Relaxed structures from a DFT study of the aqueous equilibrium [Ce(C5H7O2)(H2O)6]²⁺ ⇌ [Ce(C5H7O2)(OH)(H2O)5]⁺ + H⁺; ligand, in any protonation state: acetylacetonate

They can include metastable forms and fragments. Learned potentials proposed many of the starting structures.

A dissolved species with 12 outer waters (5 C, 1 Ce, 45 H and 21 O atoms, charge +2, doublet), relaxed in B3LYP-D4 in a continuum of water:
72
pbc="F F F"
Ce -0.044 -0.358 0.272
C -0.114 -0.101 5.055
C 0.527 -0.042 3.693
O -0.134 -0.557 2.725
C 1.805 0.531 3.556
C 2.575 0.502 2.38
C 4 0.989 2.413
O 2.151 0.048 1.26
H -0.214 -1.156 5.359
H -1.131 0.318 5
H 0.468 0.435 5.816
H 2.269 0.945 4.45
H 4.165 1.698 1.587
H 4.674 0.132 2.243
H 4.259 1.462 3.368
O -2.56 -0.096 1.047
O 1.13 1.182 -1.415
O -0.995 -2.72 0.595
O 1.351 -1.997 -1.167
O -0.49 2.154 0.833
O -2.1 2.463 -1.402
O -1.385 -0.162 -1.995
H -2.918 -0.946 1.345
H -3.225 0.27 0.409
H 1.823 1.82 -1.131
H 1.447 0.853 -2.285
H -1.621 -3.059 -0.09
H -1.466 -2.782 1.458
H 1.162 -1.949 -2.118
H 2.312 -1.762 -1.061
H -1.03 2.442 0.06
H -1.101 2.207 1.61
H -2.994 2.106 -1.198
H -2.241 3.25 -1.95
H -1.551 0.806 -2.03
H -2.278 -0.578 -2.088
O 3.836 -1.193 -0.504
H 3.348 -0.689 0.19
H 4.136 -0.493 -1.132
O 4.425 0.886 -2.239
H 3.694 0.672 -2.856
H 4.067 1.607 -1.683
O -2.653 -3.617 -1.403
H -1.963 -3.854 -2.081
H -3.148 -4.431 -1.228
O -0.699 -4.073 -3.206
H -0.377 -3.171 -3.441
H 0.057 -4.505 -2.779
O 0.059 -1.476 -3.864
H -0.327 -1.399 -4.75
H -0.513 -0.924 -3.269
O -3.833 -1.347 -2.261
H -3.526 -2.24 -1.957
H -4.109 -1.457 -3.184
O 1.756 3.605 1.488
H 1.514 4.541 1.546
H 0.917 3.134 1.262
O 2.171 0.294 -3.848
H 2.008 0.918 -4.572
H 1.487 -0.412 -3.95
O -1.943 -2.528 3.169
H -1.36 -1.728 3.136
H -2.832 -2.192 3.36
O -2.292 1.943 2.879
H -3.048 2.544 2.805
H -2.545 1.145 2.358
O 3.151 2.97 -0.74
H 3.115 3.743 -1.323
H 2.724 3.264 0.108
O -4.294 0.909 -0.772
H -4.323 0.112 -1.353
H -5.208 1.095 -0.51

A dissolved species with 12 outer waters (5 C, 1 Ce, 45 H and 21 O atoms, charge +2, doublet), relaxed in B3LYP-D4 in a continuum of water:
72
pbc="F F F"
Ce 0.13 -0.616 0.233
C -1.196 -0.812 4.862
C -0.208 -0.822 3.722
O -0.698 -0.833 2.549
C 1.175 -0.821 4.009
C 2.211 -0.841 3.059
C 3.642 -0.862 3.53
O 2.033 -0.84 1.789
H -1.854 -1.692 4.778
H -1.837 0.081 4.772
H -0.709 -0.813 5.845
H 1.465 -0.82 5.058
H 4.162 0.031 3.145
H 4.152 -1.74 3.102
H 3.727 -0.886 4.623
O -2.562 -0.68 0.609
O 1.914 0.833 -1.13
O -0.416 -3.148 0.873
O 1.932 -2.154 -1.002
O 0.351 1.726 1.528
O -0.938 1.313 -0.99
O -0.964 -1.622 -1.896
H -2.46 -0.662 1.578
H -2.858 -1.603 0.402
H 1.849 1.789 -0.9
H 2.799 0.529 -0.829
H 0.264 -3.812 0.584
H -0.419 -3.173 1.842
H 1.795 -2.105 -1.979
H 2.815 -1.765 -0.827
H -0.57 2.055 1.733
H 0.792 1.634 2.386
H -1.904 1.363 -0.882
H -0.795 1.468 -1.948
H -1.637 -1.061 -2.345
H -0.285 -1.795 -2.585
O -2.728 0.071 -3.274
H -2.108 0.787 -3.545
H -3.147 -0.246 -4.088
O 1.189 -1.884 -3.608
H 1.395 -2.458 -4.36
H 1.408 -0.958 -3.878
O 3.971 -0.592 -0.029
H 4.901 -0.584 0.24
H 3.421 -0.679 0.794
O -3.001 3.776 -0.369
H -2.227 3.955 -0.948
H -3.367 2.921 -0.688
O 1.642 0.785 -3.832
H 1.834 0.836 -2.859
H 2.423 1.146 -4.278
O -0.711 4.262 -1.992
H -0.574 5.183 -2.259
H 0.051 4.039 -1.404
O 1.609 -4.672 -0.049
H 1.378 -5.29 -0.758
H 1.86 -3.83 -0.504
O -3.035 -3.308 0.039
H -2.102 -3.441 0.328
H -3.574 -3.788 0.686
O 1.354 3.407 -0.349
H 2.038 4.016 -0.032
H 1.003 2.944 0.453
O -2.117 2.649 1.985
H -2.425 3.092 1.153
H -2.728 1.906 2.111
O -3.863 1.171 -0.982
H -3.587 0.495 -0.323
H -3.647 0.768 -1.852
O -0.81 2.036 -3.691
H 0.106 1.714 -3.86
H -0.731 2.924 -3.276

A dissolved species (5 C, 1 Ce, 16 H and 7 O atoms, charge +1, doublet), relaxed in B3LYP-D4 in a continuum of water:
29
pbc="F F F"
Ce 0.58 1.303 0.149
C 0.321 -2.39 -2.876
C 0.285 -1.721 -1.525
O 0.513 -0.465 -1.506
C 0.01 -2.499 -0.382
C -0.039 -2.018 0.942
C -0.333 -2.981 2.065
O 0.151 -0.8 1.276
H -0.419 -1.91 -3.538
H 0.116 -3.467 -2.822
H 1.313 -2.23 -3.333
H -0.169 -3.563 -0.533
H 0.5 -2.96 2.787
H -0.482 -4.01 1.714
H -1.234 -2.645 2.604
O -2.085 1.277 0.15
O 2.784 1.375 0.207
O 0.212 3.908 0.586
O 0.337 1.794 2.72
O 0.17 2.512 -2.147
H -2.479 0.718 0.838
H -2.531 2.134 0.235
H 3.746 1.372 0.249
H -0.5 4.142 1.201
H 0.062 4.464 -0.195
H -0.181 2.567 2.99
H -0.069 1.039 3.176
H -0.031 1.889 -2.864
H -0.548 3.164 -2.168

A dissolved species (5 C, 1 Ce, 18 H and 8 O atoms, charge +1, doublet), relaxed in B3LYP-D4 in a continuum of water:
32
pbc="F F F"
Ce -1.069 -0.782 0.06
C 2.289 1.759 2.342
C 1.585 1.181 1.139
O 0.648 0.349 1.374
C 1.998 1.575 -0.152
C 1.473 1.081 -1.362
C 2.059 1.555 -2.668
O 0.517 0.236 -1.444
H 2.72 0.937 2.938
H 1.551 2.269 2.983
H 3.084 2.465 2.07
H 2.815 2.292 -0.218
H 1.263 2.021 -3.273
H 2.428 0.685 -3.237
H 2.877 2.273 -2.53
O -2.562 -2.872 0.658
O -0.738 -2.502 -1.891
O -2.819 -0.047 -1.278
O 0.52 -2.658 1.037
O -1.765 2.006 0.003
O -2.33 -0.208 2.288
H -2.549 -3.14 1.59
H -3.501 -2.769 0.439
H 0.127 -2.449 -2.327
H -0.846 -3.437 -1.655
H -2.855 -0.171 -2.236
H 0.58 -3.483 0.531
H 1.438 -2.365 1.156
H -1.05 2.428 -0.498
H -2.297 1.505 -0.671
H -3.265 -0.469 2.314
H -2.325 0.735 2.519

A dissolved species (5 C, 1 Ce, 14 H and 6 O atoms, charge +1, doublet), relaxed in B3LYP-D4 in a continuum of water:
26
pbc="F F F"
Ce -0.403 -0.426 -1.488
C 2.29 1.985 1.611
C 1.096 1.17 1.182
O 1.08 0.791 -0.039
C 0.088 0.877 2.121
C -1.089 0.147 1.858
C -2.06 -0.111 2.983
O -1.405 -0.329 0.715
H 2.332 2.905 1.005
H 3.212 1.419 1.401
H 2.259 2.253 2.675
H 0.23 1.245 3.137
H -1.748 0.356 3.926
H -3.057 0.264 2.698
H -2.156 -1.199 3.132
O 1.079 1.019 -3.116
O -2.078 0.553 -2.58
O 0.954 -2.156 -2.883
O -1.476 -2.781 -1.15
H 0.895 0.915 -4.063
H -1.016 -3.559 -1.504
H 1.289 -2.953 -2.441
H -2.369 1.473 -2.508
H -1.687 -3.003 -0.229
H 1.699 -1.819 -3.406
H 2.044 0.96 -3.036

A dissolved species (5 C, 1 Ce, 18 H and 8 O atoms, charge +1, doublet), relaxed in B3LYP-D4 in a continuum of water:
32
pbc="F F F"
Ce 1.278 -0.671 0.54
C -2.676 1.983 1.564
C -1.734 1.214 0.669
O -0.661 0.787 1.209
C -2.081 1.018 -0.684
C -1.301 0.335 -1.639
C -1.798 0.248 -3.062
O -0.182 -0.226 -1.394
H -2.978 1.339 2.408
H -3.574 2.332 1.037
H -2.145 2.848 1.994
H -3.024 1.445 -1.023
H -1.054 0.71 -3.733
H -2.768 0.741 -3.205
H -1.88 -0.811 -3.355
O 2.801 -0.031 -1.534
O 3.158 -1.621 1.287
O 2.271 1.751 0.8
O 1.235 -2.859 -0.942
O 1.004 -0.122 3.131
O -0.545 -2.321 1.449
H 3.469 -0.698 -1.759
H -1.379 -1.871 1.661
H 1.722 0.4 3.521
H 2.116 -3.175 -1.199
H 1.587 2.413 0.988
H 3.974 -2.022 1.606
H 0.267 0.504 2.995
H -0.784 -3.011 0.809
H 0.773 -2.692 -1.78
H 2.672 2.031 -0.039
H 2.235 0.032 -2.32

A dissolved species (5 C, 1 Ce, 10 H and 4 O atoms, charge +1, doublet), relaxed in B3LYP-D4 in a continuum of water:
20
pbc="F F F"
Ce 1.661 -1.824 -0.136
C -2.488 0.304 -0.872
C -1.035 0.243 -0.478
O -0.479 -0.909 -0.543
C -0.378 1.419 -0.072
C 0.973 1.5 0.32
C 1.553 2.831 0.719
O 1.767 0.497 0.363
H -2.9 1.319 -0.805
H -3.067 -0.37 -0.219
H -2.6 -0.071 -1.902
H -0.958 2.341 -0.063
H 0.819 3.645 0.663
H 2.408 3.063 0.062
H 1.947 2.761 1.746
O 1.356 -2.498 1.925
O 0.517 -3.912 -1.173
H 0.927 -2.012 2.644
H 0.283 -4.597 -0.524
H -0.306 -3.732 -1.656

A dissolved species (5 C, 1 Ce, 18 H and 8 O atoms, charge +1, doublet), relaxed in B3LYP-D4 in a continuum of water:
32
pbc="F F F"
Ce -0.894 1.091 -0.083
C 3.694 0.059 0.684
C 2.286 -0.226 0.222
O 1.498 0.776 0.167
C 1.933 -1.547 -0.12
C 0.68 -1.975 -0.617
C 0.514 -3.424 -1.01
O -0.337 -1.225 -0.772
H 3.661 0.498 1.695
H 4.147 0.814 0.02
H 4.327 -0.838 0.699
H 2.713 -2.303 -0.034
H 0.246 -3.479 -2.078
H -0.326 -3.86 -0.444
H 1.419 -4.02 -0.834
O -1.223 3.201 -0.846
O -0.6 -0.357 2.217
O -0.287 2.559 2.044
O -3.12 1.109 1.348
O 0.086 1.06 -2.568
O -2.89 0.347 -1.638
H -1.107 3.56 -1.736
H -1.38 -0.891 2.434
H 0.12 -1 2.118
H -0.87 3.315 2.213
H -0.383 1.981 2.819
H -3.831 1.657 0.98
H -2.994 1.439 2.252
H -0.492 1.438 -3.248
H 0.197 0.13 -2.819
H -3.757 0.724 -1.422
H -3.029 -0.614 -1.643

A dissolved species (5 C, 1 Ce, 14 H and 6 O atoms, charge +1, doublet), relaxed in B3LYP-D4 in a continuum of water:
26
pbc="F F F"
Ce 0.86 1.216 -0.934
C -1.371 -2.951 -0.821
C -1.127 -1.515 -0.434
O -0.361 -0.841 -1.204
C -1.751 -0.998 0.721
C -1.684 0.34 1.161
C -2.504 0.767 2.35
O -0.971 1.246 0.607
H -0.406 -3.484 -0.86
H -2.045 -3.469 -0.127
H -1.797 -2.984 -1.838
H -2.393 -1.674 1.284
H -3.196 1.568 2.04
H -1.838 1.197 3.116
H -3.079 -0.059 2.787
O 0.184 2.493 -2.593
O 1.807 -0.004 1.227
O 2.678 2.831 -0.004
O 2.693 -0.237 -2.075
H -0.152 3.065 -3.292
H 2.594 -0.558 1.098
H 1.139 -0.601 1.601
H 3.352 2.481 0.601
H 3.157 3.407 -0.62
H 3.615 -0.04 -1.842
H 2.599 -1.195 -1.951

A dissolved species (5 C, 1 Ce, 10 H and 4 O atoms, charge +1, doublet), relaxed in B3LYP-D4 in a continuum of water:
20
pbc="F F F"
Ce -1.308 -0.601 -1.983
C -0.259 -0.454 2.613
C 0.016 -0.27 1.144
O -0.943 -0.564 0.346
C 1.276 0.2 0.729
C 1.662 0.412 -0.61
C 3.046 0.923 -0.911
O 0.902 0.197 -1.616
H -1.124 0.168 2.899
H -0.542 -1.503 2.799
H 0.603 -0.191 3.239
H 2.011 0.416 1.503
H 3.648 1.072 -0.006
H 2.967 1.877 -1.459
H 3.558 0.21 -1.58
O -2.237 1.37 -2.195
O -3.545 -1.76 -1.379
H -1.999 2.197 -1.75
H -4.226 -1.177 -1.005
H -3.506 -2.522 -0.778

A dissolved species (5 C, 1 Ce, 20 H and 9 O atoms, charge +1, doublet), relaxed in B3LYP-D4 in a continuum of water:
35
pbc="F F F"
Ce -0.521 -0.068 0.993
C -0.997 -0.061 -3.755
C -0.228 0.06 -2.463
O -0.913 -0.011 -1.388
C 1.168 0.246 -2.509
C 2.007 0.403 -1.386
C 3.486 0.615 -1.598
O 1.606 0.381 -0.177
H -1.55 -1.014 -3.761
H -1.746 0.747 -3.806
H -0.349 -0.009 -4.64
H 1.635 0.287 -3.492
H 3.765 0.631 -2.66
H 4.043 -0.189 -1.088
H 3.788 1.565 -1.127
O -1.341 -1.461 2.818
O -1.17 1.048 3.539
O -2.587 -1.996 0.588
O -0.27 2.516 0.852
O -2.95 0.928 0.829
O 0.587 -2.345 0.392
O 1.592 -0.042 2.548
H -0.395 3.01 1.677
H -3.057 1.624 0.162
H 2.265 0.274 1.919
H -0.744 -2.099 3.234
H -2.044 1.467 3.524
H -2.255 -2.07 1.528
H 0.532 -3.043 1.064
H 1.579 0.609 3.267
H 1.531 -2.258 0.186
H -3.495 0.188 0.514
H -2.231 -2.769 0.126
H 0.608 2.772 0.529
H -1.349 0.065 3.562

A dissolved species (5 C, 1 Ce, 16 H and 7 O atoms, charge +1, doublet), relaxed in B3LYP-D4 in a continuum of water:
29
pbc="F F F"
Ce 0.095 -0.872 0.949
C 2.637 1.818 -2.082
C 1.383 1.168 -1.553
O 1.503 0.496 -0.473
C 0.173 1.333 -2.257
C -1.068 0.786 -1.877
C -2.286 1.06 -2.724
O -1.249 0.057 -0.844
H 2.467 2.369 -3.016
H 3.404 1.043 -2.251
H 3.038 2.507 -1.32
H 0.199 1.935 -3.165
H -3.053 1.555 -2.106
H -2.063 1.687 -3.597
H -2.715 0.102 -3.063
O 2.214 -0.212 2.339
O 0.742 -2.785 0.065
O -0.845 1.028 2.531
O -2.389 -1.674 1.25
O -0.097 -2.053 3.313
H 1.011 -3.637 -0.294
H -2.533 -2.562 1.612
H -0.388 1.17 3.375
H 3.016 -0.021 1.827
H -0.161 -3.021 3.293
H -1.787 0.973 2.76
H -0.847 -1.764 3.856
H -2.894 -1.648 0.422
H 2.492 -0.833 3.031

A dissolved species (5 C, 1 Ce, 18 H and 8 O atoms, charge +1, doublet), relaxed in B3LYP-D4 in a continuum of water:
32
pbc="F F F"
Ce 0.333 -0.54 1.124
C 1.482 0.524 -3.403
C 0.636 0.587 -2.155
O 1.075 -0.052 -1.141
C -0.562 1.33 -2.175
C -1.452 1.482 -1.091
C -2.677 2.347 -1.264
O -1.299 0.939 0.053
H 2.496 0.893 -3.174
H 1.585 -0.528 -3.716
H 1.061 1.108 -4.231
H -0.816 1.84 -3.104
H -2.642 3.171 -0.531
H -2.763 2.766 -2.274
H -3.577 1.753 -1.036
O 0.866 -2.117 2.765
O 1.7 -2.862 0.386
O -1.822 -0.496 2.617
O 2.875 0.064 1.348
O -1.243 -2.207 -0.099
O 0.551 1.703 2.433
H 0.289 -2.548 3.409
H 2.651 -2.712 0.273
H 1.557 -2.927 1.367
H -2.138 -1.356 2.935
H -2.581 -0.097 2.162
H 3.342 0.042 0.497
H 3.367 -0.546 1.92
H -0.998 -3.143 -0.017
H -2.18 -2.164 0.148
H 1.164 1.692 3.185
H -0.282 2.052 2.788
